Relaxed point defects in SrY2Te4 (Pnma)

Each is one defect in a periodic cell, named by the atoms that it adds and removes. Nearby atoms may have rearranged, and its site needn't be the most stable one. Unless it was free, the lattice is the bulk crystal's, which may come from another functional.

Te in place of one Y atom (Sr24Te97Y47, charge +1), relaxed in r2SCAN+rVV10:
168
Lattice="-13.6077 -13.1938 0 13.6077 -13.1938 0 0 -13.1938 15.9603" pbc="T T T"
Te 1.72 -14.252 0.518
Te 1.717 -9.936 0.521
Te 1.759 -23.09 0.58
Te 1.765 -18.714 0.605
Te -11.849 -14.292 0.58
Te 1.765 -5.472 0.602
Te -8.106 -18.689 1.214
Te 5.503 -18.693 1.215
Te -8.103 -14.29 1.207
Te 5.484 -14.293 1.22
Te -8.103 -9.899 1.207
Te 5.482 -9.892 1.219
Y -1.181 -23.091 1.497
Y -1.192 -18.707 1.496
Y -1.185 -14.326 1.498
Y 12.427 -14.291 1.497
Y -1.186 -9.862 1.5
Y -1.192 -5.481 1.496
Y -6.031 -20.893 1.779
Y -6.029 -16.495 1.777
Y 7.576 -16.489 1.78
Y -6.035 -12.095 1.79
Y 7.571 -12.094 1.782
Y -6.03 -7.694 1.776
Sr 3.275 -25.288 2.721
Te -4.046 -23.092 2.694
Sr 3.29 -20.9 2.73
Te -4.043 -18.694 2.7
Te 9.564 -18.692 2.7
Sr -10.318 -16.481 2.729
Sr 3.298 -16.501 2.734
Te -4.036 -14.291 2.681
Te 9.562 -14.294 2.694
Sr 3.267 -12.093 2.708
Te -4.038 -9.9 2.682
Sr 3.296 -7.684 2.733
Te -0.432 -25.287 3.426
Te -0.442 -20.893 3.439
Te -0.406 -16.495 3.41
Te -0.463 -12.094 3.401
Te -0.408 -7.692 3.412
Te -0.442 -3.295 3.439
Te -7.246 -20.896 4.545
Te 6.377 -20.887 4.549
Te -7.23 -16.496 4.549
Te 6.36 -16.487 4.545
Te 6.36 -12.094 4.548
Te -7.234 -12.094 4.555
Sr -3.54 -25.289 5.25
Te 2.774 -27.487 5.29
Te 2.775 -23.086 5.29
Sr -3.536 -20.892 5.26
Sr 10.074 -20.891 5.262
Te -10.839 -18.686 5.287
Te 2.769 -18.692 5.288
Sr -3.534 -16.492 5.261
Sr 10.072 -16.492 5.26
Te 2.762 -14.288 5.269
Sr -3.54 -12.095 5.261
Te 2.763 -9.895 5.268
Y 0.784 -29.685 6.204
Y 0.79 -25.288 6.186
Y 0.784 -20.889 6.204
Y 0.784 -16.488 6.201
Y 0.765 -12.093 6.177
Y 0.784 -7.698 6.202
Y -7.985 -23.092 6.482
Y 5.641 -23.082 6.48
Y -7.973 -18.7 6.479
Y 5.634 -18.682 6.48
Y -7.968 -14.3 6.48
Y 5.622 -14.29 6.483
Te -1.302 -27.48 6.746
Te -1.302 -23.097 6.745
Te -1.295 -18.692 6.76
Te 12.313 -18.691 6.763
Te -1.304 -14.297 6.752
Te -1.304 -9.891 6.752
Te -5.043 -27.485 7.396
Te -5.043 -23.092 7.397
Te 8.572 -23.085 7.409
Te -5.038 -18.693 7.402
Te 8.57 -18.689 7.402
Te -5.037 -14.295 7.407
Te 5.059 -25.288 8.538
Te 5.047 -20.879 8.545
Te -8.561 -16.503 8.543
Te -8.556 -20.893 8.556
Te 5.053 -16.488 8.556
Te 5.048 -12.094 8.558
Te 1.298 -29.655 9.23
Te 1.314 -25.287 9.194
Te -12.296 -20.888 9.198
Te 1.296 -20.918 9.23
Te 1.311 -16.491 9.197
Te 1.306 -12.094 9.177
Y -5.624 -25.289 9.463
Y 7.989 -25.288 9.473
Y -5.62 -20.892 9.468
Y 7.981 -20.887 9.474
Y -5.627 -16.494 9.473
Y 7.989 -16.49 9.468
Y -0.792 -27.457 9.713
Y -0.793 -23.12 9.713
Y -0.768 -31.891 9.763
Y -0.769 -18.685 9.761
Y -0.772 -14.291 9.754
Y -0.771 -9.899 9.755
Te -2.744 -29.676 10.672
Sr 3.599 -27.497 10.658
Te -2.756 -25.291 10.693
Sr -10.07 -23.091 10.698
Sr 3.598 -23.078 10.658
Te -2.746 -20.902 10.672
Te 10.845 -20.893 10.677
Sr -10.059 -18.698 10.696
Sr 3.547 -18.682 10.694
Te -2.763 -16.492 10.676
Sr 3.537 -14.288 10.696
Te -2.761 -12.096 10.679
Te -6.357 -27.484 11.404
Te 7.22 -27.482 11.408
Te -6.357 -23.092 11.404
Te 7.221 -23.093 11.407
Te -6.354 -18.696 11.408
Te 7.256 -18.685 11.409
Te 0.449 -36.288 12.524
Te 0.448 -31.876 12.536
Te 0.502 -27.512 12.528
Te 0.497 -23.062 12.529
Te 0.447 -18.701 12.535
Te 0.449 -14.287 12.523
Sr -3.272 -31.895 13.238
Sr -3.318 -27.523 13.211
Te 4.02 -25.288 13.211
Sr -3.317 -23.055 13.21
Sr 10.331 -23.095 13.244
Sr -3.273 -18.682 13.238
Sr -3.277 -14.289 13.244
Te 4.042 -29.695 13.258
Te -9.547 -25.287 13.271
Te -9.558 -20.893 13.266
Te 4.041 -20.877 13.257
Te 4.049 -16.484 13.263
Y 6.034 -31.887 14.178
Y -7.562 -27.488 14.176
Y 6.016 -27.503 14.189
Y -7.562 -23.088 14.176
Y 6.014 -23.074 14.187
Y 6.032 -18.688 14.177
Te 1.107 -25.287 14.314
Y 1.186 -34.1 14.463
Y 1.207 -29.743 14.52
Y -12.422 -25.288 14.468
Y 1.207 -20.833 14.52
Y 1.185 -16.475 14.461
Te -5.493 -29.691 14.741
Te 8.108 -29.681 14.743
Te 8.082 -25.288 14.737
Te -5.493 -20.887 14.741
Te 8.106 -20.896 14.741
Te -5.435 -25.289 14.763
Te -1.709 -25.287 15.27
Te -1.752 -34.089 15.378
Te -1.754 -29.698 15.368
Te 11.85 -25.289 15.384
Te -1.755 -20.879 15.37
Te -1.754 -16.487 15.38

Sr in place of one Y atom (Sr25Te96Y47, charge -1), relaxed in r2SCAN+rVV10:
168
Lattice="-13.6077 -13.1938 0 13.6077 -13.1938 0 0 -13.1938 15.9603" pbc="T T T"
Te 1.761 -23.087 0.552
Te 1.755 -18.692 0.564
Te -11.846 -14.299 0.55
Te 1.761 -14.292 0.576
Te 1.761 -9.899 0.575
Te 1.755 -5.5 0.564
Te -8.093 -18.7 1.194
Te 5.515 -18.682 1.195
Te -8.1 -14.295 1.203
Te 5.508 -14.293 1.206
Te -8.1 -9.892 1.203
Te 5.508 -9.895 1.206
Y -1.179 -23.105 1.482
Y -1.181 -18.7 1.484
Y -1.177 -14.296 1.486
Y 12.43 -14.28 1.482
Y -1.177 -9.894 1.485
Y -1.18 -5.49 1.485
Y -6.016 -20.896 1.776
Y -6.021 -16.492 1.769
Y 7.592 -16.486 1.776
Y -6.032 -12.094 1.771
Y 7.589 -12.095 1.787
Y -6.021 -7.697 1.769
Sr 3.243 -25.289 2.727
Te -4.042 -23.092 2.694
Sr 3.294 -20.859 2.67
Te -4.036 -18.694 2.681
Te 9.572 -18.69 2.682
Sr -10.315 -16.526 2.67
Sr 3.276 -16.487 2.706
Te -4.036 -14.291 2.684
Te 9.567 -14.294 2.695
Sr 3.277 -12.094 2.707
Te -4.036 -9.899 2.684
Sr 3.276 -7.702 2.706
Te -0.453 -25.289 3.372
Te -0.448 -20.89 3.41
Te -0.438 -16.494 3.414
Te -0.439 -12.095 3.418
Te -0.437 -7.696 3.413
Te -0.448 -3.3 3.411
Te -7.248 -20.894 4.538
Te 6.429 -20.862 4.545
Te -7.181 -16.523 4.544
Te 6.36 -16.489 4.538
Te -7.225 -12.095 4.539
Te 6.342 -12.095 4.537
Te 2.849 -27.626 5.169
Te 2.851 -22.951 5.17
Sr 10.072 -20.888 5.247
Sr -3.537 -16.497 5.247
Sr -3.425 -25.289 5.27
Sr -3.522 -20.89 5.262
Te -10.839 -18.717 5.261
Te 2.767 -18.665 5.261
Sr 10.086 -16.495 5.263
Te 2.758 -14.284 5.267
Sr -3.537 -12.095 5.251
Te 2.759 -9.901 5.267
Y 0.777 -29.681 6.177
Y 0.776 -20.896 6.177
Y 0.776 -16.49 6.186
Y 0.77 -12.094 6.189
Y 0.776 -7.699 6.186
Sr 0.911 -25.288 6.276
Y 5.625 -23.074 6.45
Y -7.983 -14.311 6.449
Y -7.989 -23.092 6.474
Y -7.983 -18.696 6.472
Y 5.624 -18.688 6.471
Y 5.618 -14.292 6.475
Te -1.349 -27.584 6.791
Te -1.35 -22.993 6.793
Te -1.3 -18.668 6.751
Te 12.307 -18.717 6.751
Te -1.309 -14.291 6.75
Te -1.308 -9.901 6.75
Te -5.064 -27.478 7.39
Te -5.064 -23.099 7.391
Te 8.567 -23.088 7.395
Te -5.042 -18.698 7.399
Te 8.565 -18.687 7.399
Te -5.041 -14.297 7.394
Te 5.02 -25.29 8.51
Te -8.559 -20.89 8.55
Te 5.056 -20.888 8.545
Te -8.552 -16.495 8.545
Te 5.048 -16.495 8.549
Te 5.034 -12.096 8.547
Te 1.316 -29.692 9.187
Te -12.304 -20.893 9.187
Te 1.316 -20.884 9.187
Te 1.304 -16.491 9.188
Te 1.299 -12.095 9.188
Te 1.304 -25.29 9.432
Y -5.631 -25.289 9.462
Y 7.961 -25.289 9.45
Y -5.617 -20.901 9.462
Y 7.987 -20.89 9.462
Y -5.621 -16.494 9.462
Y 7.99 -16.483 9.461
Y -0.77 -31.877 9.746
Y -0.772 -18.701 9.746
Y -0.778 -14.295 9.748
Y -0.778 -9.896 9.748
Y -0.77 -27.489 9.754
Y -0.768 -23.09 9.754
Te -2.764 -29.697 10.682
Sr 3.534 -27.488 10.698
Te -2.775 -25.289 10.67
Sr -10.075 -23.088 10.683
Sr 3.533 -23.089 10.698
Te -2.763 -20.886 10.683
Te 10.848 -20.891 10.667
Sr -10.077 -18.687 10.683
Sr 3.531 -18.695 10.683
Te -2.76 -16.496 10.667
Sr 3.533 -14.295 10.684
Te -2.774 -12.095 10.654
Te -6.374 -27.488 11.398
Te 7.242 -27.483 11.394
Te -6.374 -23.089 11.399
Te 7.241 -23.094 11.394
Te -6.358 -18.695 11.394
Te 7.25 -18.689 11.394
Te 0.444 -36.285 12.512
Te 0.445 -31.885 12.519
Te 0.446 -18.694 12.519
Te 0.444 -14.294 12.512
Te 0.407 -27.509 12.56
Te 0.409 -23.069 12.56
Sr -3.264 -31.885 13.232
Sr -3.261 -27.488 13.229
Te -9.564 -25.287 13.244
Sr -3.261 -23.09 13.23
Sr 10.341 -23.09 13.229
Te -9.566 -20.887 13.246
Sr -3.264 -18.694 13.232
Te 4.042 -16.492 13.246
Sr -3.267 -14.294 13.228
Te 4.044 -29.685 13.257
Te 4.042 -25.288 13.268
Te 4.044 -20.887 13.257
Y 6.035 -31.886 14.158
Y -7.577 -27.487 14.167
Y 6.034 -27.487 14.171
Y -7.577 -23.09 14.167
Y 6.033 -23.091 14.17
Y 6.036 -18.69 14.158
Y 1.177 -34.087 14.451
Y 1.178 -29.688 14.464
Y -12.428 -25.289 14.453
Y 1.173 -25.289 14.458
Y 1.179 -20.89 14.464
Y 1.177 -16.493 14.45
Te -5.497 -29.687 14.727
Te 8.112 -29.687 14.733
Te -5.496 -25.289 14.728
Te 8.11 -25.29 14.739
Te -5.497 -20.892 14.727
Te 8.111 -20.892 14.733
Te 11.848 -25.29 15.341
Te -1.756 -34.082 15.361
Te -1.761 -29.691 15.383
Te -1.763 -25.289 15.385
Te -1.76 -20.887 15.384
Te -1.756 -16.498 15.361
